Relaxed structures from a DFT study of Ir on Al's site paired with one Al vacancy in Al3Ir (P63/mmc)

They can include metastable forms and reference structures, such as a clean host or a free molecule. Learned potentials proposed many of the starting structures, and made any amorphous part.

A periodic cell (Al106Ir37), relaxed in r2SCAN:
143
Lattice="6.4076 -11.0984 0 -12.8153 0 0 0 0 -15.4911" pbc="T T T"
Al -4.267 -9.876 -14.895
Al -0.033 -9.926 -14.88
Al 4.317 -9.863 -14.895
Al -6.355 -6.115 -14.89
Al -2.197 -6.137 -14.879
Al 2.148 -6.14 -14.902
Al -8.486 -2.429 -14.879
Al 0.01 -2.431 -14.88
Al -4.329 -2.473 -14.822
Al 2.139 -11.092 -13.584
Ir -6.402 -8.633 -13.568
Al -8.536 -7.393 -13.579
Al -4.272 -7.4 -13.578
Al -0.001 -7.4 -13.594
Ir -4.274 -4.935 -13.571
Al -10.673 -3.691 -13.574
Al -2.14 -3.686 -13.581
Ir -10.681 -1.226 -13.553
Al -6.399 -11.091 -13.531
Ir -2.142 -8.635 -13.54
Ir 2.146 -8.623 -13.529
Ir -8.544 -4.93 -13.543
Ir 0.002 -4.922 -13.547
Al -6.41 -3.693 -13.548
Ir -6.412 -1.226 -13.541
Ir -2.118 -1.217 -13.509
Al -8.544 0 -13.541
Al -6.413 -6.178 -12.273
Al -2.127 -6.181 -12.265
Al -4.263 -9.852 -12.249
Al 0.013 -9.862 -12.243
Al 4.256 -9.872 -12.245
Al 2.133 -6.166 -12.25
Al -8.551 -2.474 -12.24
Al 0 -2.473 -12.234
Al -4.263 -2.438 -12.235
Al -4.271 -4.929 -11.062
Al -6.425 -8.644 -11.007
Al -2.117 -8.649 -10.989
Al 2.137 -8.63 -10.982
Al -8.534 -4.953 -10.998
Al -0.013 -4.949 -10.995
Al -10.675 -1.219 -10.986
Al -6.42 -1.232 -10.993
Al -2.127 -1.235 -10.971
Ir -4.275 -9.876 -9.696
Ir 0 -9.867 -9.671
Ir 4.271 -9.873 -9.676
Al -4.27 -7.412 -9.73
Al 0.002 -7.409 -9.671
Al 4.267 -7.41 -9.665
Ir -6.421 -6.184 -9.743
Ir -2.121 -6.18 -9.728
Ir 2.133 -6.177 -9.669
Al -6.41 -3.708 -9.685
Al -2.138 -3.711 -9.671
Al 2.133 -3.716 -9.706
Ir -8.55 -2.483 -9.68
Ir -4.269 -2.47 -9.706
Ir -0.003 -2.484 -9.668
Al -4.276 -0.006 -9.685
Al -8.543 -0.013 -9.63
Al -0.002 -0.015 -9.646
Al -4.277 -4.969 -8.51
Al -6.392 -8.628 -8.366
Al -8.559 -4.931 -8.358
Al -6.363 -1.254 -8.355
Al 2.122 -8.651 -8.343
Al -2.135 -8.607 -8.345
Al 0.008 -4.944 -8.348
Al -10.693 -1.323 -8.341
Al -2.184 -1.252 -8.333
Al -4.263 -9.95 -7.132
Al -0.014 -9.866 -7.055
Al 4.283 -9.867 -7.111
Al 2.123 -6.181 -7.095
Al -6.418 -6.139 -7.133
Al -2.129 -6.084 -7.102
Al -8.497 -2.503 -7.06
Al -0.102 -2.533 -7.077
Al -4.249 -2.586 -7.042
Ir -4.3 -5.109 -6.159
Al -4.279 -7.494 -5.945
Ir -6.396 -1.253 -5.88
Ir -6.421 -8.689 -5.821
Ir -2.15 -8.689 -5.811
Ir 2.159 -8.613 -5.81
Al -8.5 -7.381 -5.766
Ir -8.545 -4.93 -5.819
Ir -0.012 -4.927 -5.793
Al -10.663 -3.683 -5.764
Ir -10.698 -1.232 -5.823
Ir -2.126 -1.233 -5.797
Al -8.539 -0.043 -5.78
Al -4.266 -0.021 -5.826
Al -0.007 -0.032 -5.788
Al -0.04 -7.426 -5.703
Al -6.317 -3.746 -5.67
Al -2.349 -3.723 -5.409
Al -4.26 -9.862 -4.49
Al 4.246 -9.868 -4.491
Al 2.147 -6.157 -4.49
Al -0.026 -2.497 -4.475
Al 0.019 -10.195 -4.352
Al -2.369 -6.176 -4.422
Al -6.161 -6.106 -4.425
Al -8.283 -2.38 -4.371
Al -4.559 -2.269 -4.218
Ir -4.223 -4.701 -3.369
Al -2.049 -8.655 -3.26
Al -6.437 -8.626 -3.266
Al 2.085 -8.62 -3.255
Al -0.026 -5.001 -3.265
Al -8.519 -4.944 -3.269
Al -10.646 -1.274 -3.272
Al -2.164 -1.201 -3.235
Al -6.317 -3.623 -2.266
Al -4.258 -7.28 -2.155
Al -2.181 -3.724 -2.166
Al 2.078 -11.084 -2.049
Ir -4.249 -9.843 -1.955
Al -8.473 -0.035 -2.039
Al -6.399 -11.091 -1.919
Ir -0.001 -9.77 -1.876
Ir 4.271 -9.85 -1.942
Al 0.027 -7.374 -1.874
Al 4.249 -7.398 -1.924
Ir -6.48 -6.182 -1.878
Ir -2.051 -6.198 -1.855
Ir 2.135 -6.173 -1.939
Al 2.108 -3.731 -1.935
Ir -8.609 -2.514 -1.894
Ir -0.001 -2.465 -1.937
Ir -4.187 -2.359 -1.727
Al -6.389 -1.271 -0.882
Al -4.284 -4.863 -0.79
Al -6.345 -8.568 -0.655
Al 2.134 -8.666 -0.61
Al -2.169 -8.612 -0.642
Al -8.462 -4.875 -0.647
Al -0.07 -4.885 -0.631
Al -2.174 -1.262 -0.605
Al -10.637 -1.236 -0.648

A periodic cell (Al106Ir37), relaxed in r2SCAN:
143
Lattice="6.4076 -11.0984 0 -12.8153 0 0 0 0 -15.4911" pbc="T T T"
Al -4.273 -9.885 -14.899
Al -0.026 -9.899 -14.901
Al 4.29 -9.877 -14.902
Al -6.369 -6.128 -14.89
Al -2.193 -6.133 -14.891
Al 2.151 -6.128 -14.902
Al -4.285 -2.521 -14.89
Al 0.015 -2.457 -14.899
Al -8.542 -2.468 -14.749
Ir -6.409 -8.64 -13.56
Ir -2.138 -8.64 -13.554
Ir 2.137 -8.634 -13.564
Al -8.539 -7.399 -13.589
Al -4.274 -7.401 -13.58
Al -0.005 -7.397 -13.602
Ir -4.272 -4.934 -13.583
Ir 0.005 -4.928 -13.554
Al -2.136 -3.698 -13.579
Ir -2.131 -1.23 -13.56
Al -4.271 -0.006 -13.589
Al -0.002 0 -13.562
Ir -8.549 -4.939 -13.514
Al -6.406 -3.701 -13.549
Al 2.135 -3.696 -13.539
Ir -10.692 -1.227 -13.536
Ir -6.406 -1.227 -13.514
Al -8.548 -0.002 -13.539
Al -4.281 -9.858 -12.255
Al 0.012 -9.86 -12.256
Al 4.267 -9.864 -12.258
Al -6.417 -6.179 -12.256
Al -2.128 -6.172 -12.253
Al 2.136 -6.18 -12.257
Al -4.267 -2.453 -12.256
Al -0.012 -2.463 -12.255
Al -8.536 -2.472 -12.189
Al -6.414 -8.636 -10.994
Al -2.136 -8.642 -11.002
Al 2.141 -8.636 -10.993
Al -8.546 -4.954 -10.989
Al -4.277 -4.931 -11.022
Al 0.007 -4.93 -11.002
Al -10.693 -1.226 -10.998
Al -6.392 -1.222 -10.989
Al -2.137 -1.228 -10.994
Al -2.133 -11.095 -9.672
Ir -4.269 -9.861 -9.704
Ir 0.001 -9.857 -9.699
Ir 4.269 -9.865 -9.698
Al -4.269 -7.395 -9.698
Al -0.003 -7.399 -9.701
Al 4.271 -7.401 -9.661
Ir -6.406 -6.171 -9.705
Ir -2.131 -6.17 -9.681
Ir 2.129 -6.173 -9.699
Al -6.401 -3.705 -9.681
Al -2.139 -3.706 -9.697
Al 2.133 -3.705 -9.673
Ir -8.543 -2.468 -9.673
Ir -4.267 -2.467 -9.705
Ir -0.003 -2.472 -9.704
Al -4.272 -0.001 -9.661
Al -0.001 -0.001 -9.662
Al -2.131 -8.614 -8.359
Al -8.534 -4.897 -8.388
Al -4.266 -4.938 -8.376
Al -0.014 -4.948 -8.359
Al -10.64 -1.258 -8.391
Al -6.434 -1.261 -8.387
Al -6.378 -8.608 -8.347
Al 2.099 -8.612 -8.341
Al -2.143 -1.273 -8.347
Al -4.214 -9.914 -7.12
Al -0.044 -9.913 -7.113
Al 4.256 -9.857 -7.137
Al -2.132 -6.169 -7.061
Al -6.428 -6.103 -7.077
Al 2.154 -6.106 -7.113
Al -4.337 -2.482 -7.077
Al 0.069 -2.494 -7.12
Al -8.536 -2.472 -7.01
Al 6.378 -11.082 -5.854
Ir -8.559 -5.043 -5.94
Ir -4.288 -4.925 -5.896
Ir -10.784 -1.175 -5.933
Ir -6.321 -1.167 -5.939
Ir -6.408 -8.654 -5.82
Ir -2.138 -8.681 -5.817
Ir 2.14 -8.636 -5.801
Al -8.513 -7.42 -5.773
Al -4.275 -7.409 -5.835
Al -0.028 -7.385 -5.768
Ir 0.04 -4.909 -5.817
Al -2.13 -3.693 -5.834
Ir -2.118 -1.224 -5.82
Al -4.239 -0.018 -5.774
Al -6.493 -3.652 -5.589
Al -10.593 -3.643 -5.581
Al -8.55 -0.106 -5.581
Al -4.317 -9.863 -4.497
Al 0.029 -9.876 -4.501
Al 4.283 -9.873 -4.501
Al 2.158 -6.188 -4.502
Ir -8.534 -2.475 -4.475
Al -0.025 -2.429 -4.497
Al -6.192 -6.062 -4.391
Al -2.415 -6.005 -4.362
Al -4.256 -2.706 -4.391
Al -8.521 -4.802 -3.362
Al -10.522 -1.324 -3.361
Al -6.514 -1.321 -3.361
Al -6.431 -8.589 -3.263
Al -2.126 -8.608 -3.278
Al 2.137 -8.634 -3.255
Al -0.017 -4.954 -3.278
Al -2.186 -1.237 -3.263
Al -4.274 -7.318 -2.085
Al -6.372 -3.721 -2.143
Al -2.208 -3.74 -2.085
Al 2.101 -11.078 -1.954
Ir -4.269 -9.828 -1.954
Ir -0.004 -9.844 -1.95
Al 4.236 -7.381 -1.953
Ir 2.115 -6.174 -1.951
Al -10.652 -3.694 -2
Ir -0.031 -2.489 -1.954
Al -12.79 -0.016 -1.982
Al -8.536 -0.026 -1.997
Ir 4.266 -9.863 -1.949
Al 0.017 -7.41 -1.939
Ir -6.479 -6.213 -1.897
Ir -2.068 -6.206 -1.887
Ir -4.267 -2.383 -1.896
Ir -8.526 -2.476 -1.619
Al -4.298 -4.919 -0.911
Al -2.167 -8.617 -0.65
Al -0.029 -4.915 -0.651
Al -10.635 -1.26 -0.659
Al -6.383 -8.604 -0.646
Al 2.131 -8.631 -0.625
Al -8.495 -4.88 -0.649
Al -6.429 -1.304 -0.649
Al -2.149 -1.27 -0.647

A periodic cell (Al106Ir37), relaxed in r2SCAN:
143
Lattice="6.4076 -11.0984 0 -12.8153 0 0 0 0 -15.4911" pbc="T T T"
Al -4.279 -9.885 -14.889
Al -0.031 -9.891 -14.901
Al 4.307 -9.887 -14.907
Al -6.383 -6.14 -14.861
Al -2.178 -6.144 -14.857
Al 2.141 -6.128 -14.901
Al -8.551 -2.464 -14.872
Al -4.284 -2.504 -14.86
Al 0.012 -2.453 -14.889
Ir 2.137 -8.634 -13.55
Al -4.277 -7.404 -13.576
Al -0.001 -7.4 -13.586
Al 4.27 -7.401 -13.587
Ir -4.274 -4.933 -13.575
Al -10.679 -3.695 -13.551
Al -6.416 -3.697 -13.566
Al -2.135 -3.696 -13.575
Ir -10.686 -1.231 -13.567
Al -8.549 -0.006 -13.551
Al -4.273 -0.001 -13.587
Ir -6.411 -8.642 -13.549
Ir -2.14 -8.638 -13.544
Ir -8.55 -4.934 -13.543
Ir 0.001 -4.929 -13.544
Ir -6.412 -1.23 -13.543
Ir -2.131 -1.228 -13.549
Al 0.001 -0.003 -13.547
Al 0.005 -9.864 -12.254
Al 4.264 -9.863 -12.254
Al -6.425 -6.179 -12.259
Al 2.135 -6.173 -12.254
Al -4.271 -2.448 -12.259
Al -4.273 -9.858 -12.246
Al -2.124 -6.175 -12.25
Al -8.541 -2.47 -12.226
Al -0.009 -2.472 -12.246
Al -4.281 -4.929 -11.059
Al -6.421 -8.64 -10.991
Al -2.128 -8.641 -10.993
Al 2.139 -8.636 -10.99
Al -8.55 -4.948 -10.992
Al 0.009 -4.938 -10.993
Al -10.689 -1.229 -10.995
Al -6.4 -1.223 -10.992
Al -2.138 -1.221 -10.991
Ir -4.271 -9.859 -9.694
Ir -0.001 -9.859 -9.688
Ir 4.269 -9.866 -9.684
Al -4.269 -7.399 -9.709
Al 0 -7.401 -9.686
Al 4.269 -7.395 -9.659
Ir -6.412 -6.174 -9.734
Ir -2.125 -6.174 -9.712
Ir 2.128 -6.172 -9.688
Al -6.411 -3.7 -9.698
Al -2.137 -3.705 -9.709
Al 2.134 -3.703 -9.669
Ir -8.545 -2.468 -9.665
Ir -4.269 -2.462 -9.733
Ir -0.007 -2.473 -9.694
Al -8.544 0 -9.668
Al -4.278 -0.003 -9.659
Al 0.003 -0.004 -9.645
Al -4.275 -4.933 -8.498
Al -8.532 -4.881 -8.358
Al -10.624 -1.268 -8.357
Al -6.448 -1.273 -8.358
Al -6.384 -8.601 -8.347
Al -2.136 -8.615 -8.349
Al 2.115 -8.623 -8.346
Al -0.017 -4.944 -8.349
Al -2.153 -1.273 -8.346
Al -4.243 -9.883 -7.107
Al -0.026 -9.896 -7.11
Al 4.275 -9.869 -7.132
Al -6.388 -6.097 -7.108
Al -2.182 -6.141 -7.098
Al 2.147 -6.132 -7.11
Al -4.323 -2.522 -7.108
Al 0.027 -2.486 -7.106
Al -8.519 -2.483 -6.846
Ir -4.291 -4.925 -6.138
Ir -8.55 -5.018 -5.861
Ir -10.749 -1.195 -5.87
Ir -6.339 -1.189 -5.861
Al 6.388 -11.09 -5.817
Ir -6.405 -8.655 -5.806
Ir -2.141 -8.672 -5.803
Ir 2.14 -8.637 -5.808
Al -8.511 -7.421 -5.803
Al -4.281 -7.375 -5.76
Al -0.027 -7.386 -5.774
Ir 0.03 -4.912 -5.803
Al -2.164 -3.707 -5.759
Ir -2.117 -1.227 -5.806
Al -4.238 -0.02 -5.804
Al -10.609 -3.661 -5.672
Al -8.544 -0.084 -5.672
Al -6.444 -3.68 -5.614
Al -4.283 -9.891 -4.479
Al 0.021 -9.911 -4.494
Al 4.268 -9.865 -4.502
Al 2.184 -6.164 -4.494
Al 0.014 -2.447 -4.479
Al -6.304 -6.082 -4.396
Al -2.296 -6.076 -4.396
Al -4.295 -2.601 -4.396
Al -8.561 -4.694 -3.366
Al -10.402 -1.396 -3.395
Al -6.624 -1.34 -3.366
Al -6.438 -8.624 -3.255
Al -2.092 -8.636 -3.26
Al 2.122 -8.626 -3.256
Al 0.023 -4.972 -3.26
Ir -4.284 -4.926 -3.282
Al -2.16 -1.213 -3.255
Al -4.267 -7.295 -2.176
Al -2.225 -3.758 -2.176
Al -6.325 -3.749 -2.167
Al 2.104 -11.079 -1.984
Ir 4.266 -9.864 -1.956
Al 4.237 -7.383 -1.984
Al -12.79 -0.017 -1.989
Al -2.134 -11.091 -1.923
Ir -4.272 -9.818 -1.94
Ir -0.002 -9.845 -1.937
Al 0.028 -7.417 -1.902
Ir 2.116 -6.177 -1.937
Al 2.128 -3.708 -1.923
Ir -8.53 -2.476 -1.861
Ir -0.042 -2.493 -1.94
Ir -6.496 -6.234 -1.818
Ir -2.034 -6.227 -1.824
Ir -4.258 -2.358 -1.818
Al -8.481 -4.919 -0.679
Al -4.282 -4.929 -0.747
Al -6.39 -1.297 -0.679
Al -10.685 -1.232 -0.696
Al -6.366 -8.586 -0.644
Al -2.196 -8.586 -0.637
Al 2.15 -8.642 -0.62
Al -0.071 -4.907 -0.637
Al -2.156 -1.295 -0.644

A periodic cell (Al106Ir37), relaxed in r2SCAN:
143
Lattice="6.4076 -11.0984 0 -12.8153 0 0 0 0 -15.4911" pbc="T T T"
Al -4.247 -9.899 -14.901
Al 0.001 -9.884 -14.898
Al 4.253 -9.877 -14.902
Al -6.423 -6.128 -14.901
Al -2.078 -6.133 -14.891
Al 2.097 -6.128 -14.89
Al -4.287 -2.457 -14.899
Al 0.014 -2.52 -14.89
Al -8.545 -2.467 -14.749
Ir -6.41 -8.634 -13.564
Ir -2.134 -8.64 -13.553
Ir 2.137 -8.64 -13.559
Al -4.267 -7.397 -13.603
Al 0.002 -7.401 -13.579
Al 4.267 -7.398 -13.588
Ir -4.277 -4.928 -13.553
Ir 0 -4.933 -13.583
Al -2.136 -3.698 -13.579
Ir -2.142 -1.229 -13.56
Al -4.27 0 -13.562
Al -0.001 -0.006 -13.589
Ir -8.539 -4.939 -13.514
Al -6.407 -3.696 -13.538
Al 2.134 -3.701 -13.55
Ir -10.682 -1.226 -13.514
Ir -6.396 -1.226 -13.535
Al -8.54 -0.002 -13.538
Al -4.284 -9.859 -12.257
Al 0.009 -9.858 -12.254
Al 4.276 -9.863 -12.258
Al -6.408 -6.18 -12.256
Al -2.145 -6.171 -12.253
Al 2.145 -6.178 -12.256
Al -4.261 -2.463 -12.254
Al -0.005 -2.453 -12.256
Al -8.552 -2.472 -12.188
Al -6.414 -8.636 -10.993
Al -2.136 -8.641 -11.002
Al 2.142 -8.635 -10.994
Al -8.541 -4.954 -10.989
Al -4.28 -4.929 -11.001
Al 0.004 -4.931 -11.022
Al -10.696 -1.222 -10.989
Al -6.395 -1.226 -10.997
Al -2.135 -1.227 -10.994
Al -2.14 -11.095 -9.673
Ir -4.274 -9.857 -9.699
Ir -0.003 -9.861 -9.703
Ir 4.273 -9.865 -9.698
Al -4.27 -7.398 -9.701
Al -0.004 -7.395 -9.697
Al 4.271 -7.4 -9.66
Ir -6.401 -6.173 -9.699
Ir -2.142 -6.17 -9.681
Ir 2.133 -6.171 -9.705
Al -6.406 -3.705 -9.672
Al -2.134 -3.706 -9.697
Al 2.128 -3.704 -9.682
Ir -8.545 -2.468 -9.672
Ir -4.269 -2.472 -9.703
Ir -0.006 -2.467 -9.705
Al -4.272 -0.001 -9.662
Al -0.001 0 -9.66
Al -2.142 -8.614 -8.359
Al -8.555 -4.897 -8.387
Al -4.259 -4.948 -8.359
Al -0.007 -4.937 -8.376
Al -10.653 -1.261 -8.388
Al -6.449 -1.257 -8.39
Al -6.372 -8.612 -8.341
Al 2.105 -8.608 -8.347
Al -2.13 -1.273 -8.347
Al -4.23 -9.913 -7.114
Al -0.059 -9.913 -7.119
Al 4.287 -9.858 -7.137
Al -2.14 -6.169 -7.061
Al -6.428 -6.106 -7.113
Al 2.154 -6.104 -7.078
Al -4.343 -2.494 -7.119
Al 0.064 -2.482 -7.078
Al -8.553 -2.473 -7.009
Al 2.164 -11.083 -5.854
Ir -8.531 -5.043 -5.939
Ir 0.014 -4.924 -5.896
Ir -10.767 -1.167 -5.94
Ir -6.306 -1.175 -5.931
Ir -2.135 -8.681 -5.817
Ir 2.135 -8.654 -5.82
Ir -6.413 -8.636 -5.801
Al -4.245 -7.384 -5.768
Al 0.002 -7.409 -5.833
Al 4.24 -7.421 -5.774
Ir -4.314 -4.908 -5.817
Al -2.144 -3.693 -5.835
Ir -2.155 -1.224 -5.82
Al -0.034 -0.018 -5.774
Al -10.597 -3.652 -5.589
Al -6.498 -3.643 -5.579
Al -8.539 -0.106 -5.583
Al -4.301 -9.874 -4.502
Al 0.044 -9.864 -4.496
Al 4.259 -9.873 -4.501
Al -6.431 -6.188 -4.502
Ir -8.559 -2.474 -4.474
Al -4.249 -2.429 -4.496
Al 1.923 -6.062 -4.392
Al -1.857 -6.004 -4.362
Al -0.019 -2.708 -4.391
Al -8.564 -4.801 -3.361
Al -10.578 -1.318 -3.362
Al -6.569 -1.327 -3.359
Al -6.41 -8.634 -3.255
Al -2.146 -8.608 -3.278
Al 2.158 -8.589 -3.263
Al -4.256 -4.954 -3.278
Al -2.087 -1.236 -3.263
Al 0.002 -7.317 -2.085
Al -2.064 -3.74 -2.085
Al 2.102 -3.72 -2.147
Al -6.374 -11.078 -1.953
Ir -4.269 -9.844 -1.95
Ir -0.004 -9.828 -1.953
Al -8.508 -7.381 -1.953
Ir -6.387 -6.174 -1.95
Al -6.434 -3.695 -1.996
Ir -4.24 -2.489 -1.953
Al -8.552 -0.026 -1.997
Al -4.298 -0.016 -1.982
Ir 4.276 -9.863 -1.949
Al -4.29 -7.41 -1.939
Ir -2.204 -6.206 -1.887
Ir 2.207 -6.212 -1.897
Ir -0.004 -2.383 -1.897
Ir -8.558 -2.475 -1.618
Al 0.027 -4.918 -0.913
Al -2.106 -8.617 -0.65
Al -6.451 -1.259 -0.658
Al -6.403 -8.63 -0.625
Al 2.111 -8.604 -0.646
Al -8.594 -4.879 -0.649
Al -4.242 -4.915 -0.65
Al -10.658 -1.304 -0.649
Al -2.123 -1.27 -0.646

A periodic cell (Al106Ir37), relaxed in r2SCAN:
143
Lattice="6.4076 -11.0984 0 -12.8153 0 0 0 0 -15.4911" pbc="T T T"
Al -4.221 -9.812 -14.891
Al -0.062 -9.834 -14.881
Al 4.283 -9.837 -14.904
Al -6.351 -6.126 -14.881
Al 2.145 -6.128 -14.882
Al -8.54 -2.474 -14.897
Al -4.306 -2.525 -14.882
Al 0.044 -2.461 -14.897
Al -2.193 -6.17 -14.824
Al -6.401 -11.09 -13.581
Al -2.137 -11.097 -13.58
Al 2.133 -11.097 -13.596
Ir -2.14 -8.632 -13.573
Al -8.538 -7.388 -13.576
Al -4.276 -7.39 -13.55
Al -0.005 -7.383 -13.583
Ir -8.546 -4.923 -13.554
Al -2.134 -3.69 -13.586
Ir -10.675 -1.231 -13.57
Ir -6.409 -8.627 -13.545
Ir 2.137 -8.619 -13.549
Ir -4.277 -4.923 -13.543
Ir 0.017 -4.914 -13.511
Al -10.672 -3.69 -13.533
Al -6.41 -3.697 -13.543
Ir -6.415 -1.234 -13.542
Ir -2.127 -1.221 -13.531
Al -4.278 -9.875 -12.274
Al 0.008 -9.878 -12.267
Al 4.268 -9.863 -12.251
Al -8.536 -2.45 -12.251
Al -6.416 -6.172 -12.242
Al 2.135 -6.17 -12.236
Al -2.128 -6.135 -12.237
Al -4.26 -2.46 -12.245
Al -0.017 -2.47 -12.247
Al -2.136 -8.626 -11.064
Al -6.399 -8.65 -11
Al 2.122 -8.646 -10.997
Al -8.54 -4.916 -10.988
Al -4.285 -4.928 -10.995
Al 0.008 -4.932 -10.973
Al -10.698 -1.243 -11.009
Al -6.39 -1.247 -10.991
Al -2.135 -1.229 -10.984
Ir -4.286 -9.882 -9.745
Ir 0.014 -9.877 -9.731
Ir 4.268 -9.874 -9.671
Al -4.275 -7.405 -9.688
Al -0.003 -7.408 -9.674
Al 4.268 -7.413 -9.708
Ir -6.415 -6.18 -9.682
Ir -2.134 -6.166 -9.708
Ir 2.132 -6.181 -9.67
Al -2.141 -3.703 -9.687
Ir -8.548 -2.475 -9.698
Ir -4.273 -2.466 -9.673
Ir -0.002 -2.471 -9.678
Al -8.542 -0.011 -9.733
Al -4.27 -0.008 -9.673
Al -0.006 -0.008 -9.667
Al -6.408 -3.71 -9.632
Al 2.133 -3.712 -9.649
Al -2.142 -8.666 -8.512
Al -6.424 -8.628 -8.36
Al 2.143 -8.641 -8.35
Al -4.228 -4.951 -8.357
Al -10.664 -1.226 -8.367
Al -8.558 -5.02 -8.343
Al -0.049 -4.949 -8.335
Al -6.408 -1.206 -8.347
Al -2.151 -1.25 -8.345
Al 4.257 -9.878 -7.097
Al -4.283 -9.836 -7.135
Al 0.007 -9.782 -7.105
Al -6.362 -6.2 -7.062
Al 2.033 -6.23 -7.079
Al -8.536 -2.548 -7.134
Al -4.287 -2.465 -7.057
Al 0.01 -2.466 -7.113
Al -2.114 -6.284 -7.044
Ir -2.164 -8.805 -6.162
Ir -4.261 -4.951 -5.882
Al -8.552 -0.092 -5.947
Al -6.365 -11.078 -5.768
Ir -6.41 -8.628 -5.821
Ir 2.124 -8.624 -5.795
Al -8.528 -7.38 -5.766
Ir -8.562 -4.929 -5.824
Ir 0.009 -4.93 -5.799
Al -6.404 -3.74 -5.782
Al -2.131 -3.719 -5.828
Al 2.128 -3.729 -5.79
Ir -10.694 -1.288 -5.823
Ir -6.423 -1.288 -5.813
Ir -2.114 -1.212 -5.812
Al -4.182 -7.444 -5.672
Al -4.313 -0.025 -5.705
Al -0.214 -7.421 -5.413
Al 4.281 -9.854 -4.492
Al 2.109 -6.194 -4.477
Al -8.533 -2.461 -4.492
Al -0.027 -2.467 -4.493
Al -0.235 -9.872 -4.425
Al -4.026 -9.804 -4.427
Al -6.148 -6.077 -4.373
Al -4.254 -2.794 -4.354
Al -2.424 -5.967 -4.22
Ir -2.089 -8.398 -3.371
Al 2.109 -8.698 -3.267
Al -6.384 -8.641 -3.271
Al -8.511 -4.971 -3.274
Al -6.322 -1.253 -3.262
Al -10.71 -1.225 -3.268
Al -2.188 -1.218 -3.257
Al -0.029 -4.898 -3.238
Al -4.182 -7.319 -2.267
Al -2.123 -10.977 -2.157
Al -0.046 -7.421 -2.168
Al -2.194 -3.682 -2.051
Al -6.339 -3.732 -2.041
Ir -8.522 -2.441 -1.957
Al 2.161 -11.071 -1.876
Al 6.383 -11.095 -1.926
Ir -4.345 -9.879 -1.879
Ir 0.083 -9.895 -1.857
Ir 4.269 -9.87 -1.941
Al 4.243 -7.428 -1.937
Ir -6.473 -6.211 -1.896
Ir 2.133 -6.162 -1.939
Al -10.672 -3.69 -1.921
Ir -4.274 -2.369 -1.878
Ir -0.002 -2.448 -1.944
Ir -2.052 -6.056 -1.729
Al -4.254 -4.967 -0.884
Al -2.149 -8.56 -0.792
Al -10.618 -1.167 -0.657
Al -6.328 -8.572 -0.649
Al 2.064 -8.581 -0.633
Al -0.039 -4.959 -0.607
Al -8.502 -4.933 -0.65
Al -2.139 -1.264 -0.612
Al -6.442 -1.21 -0.644
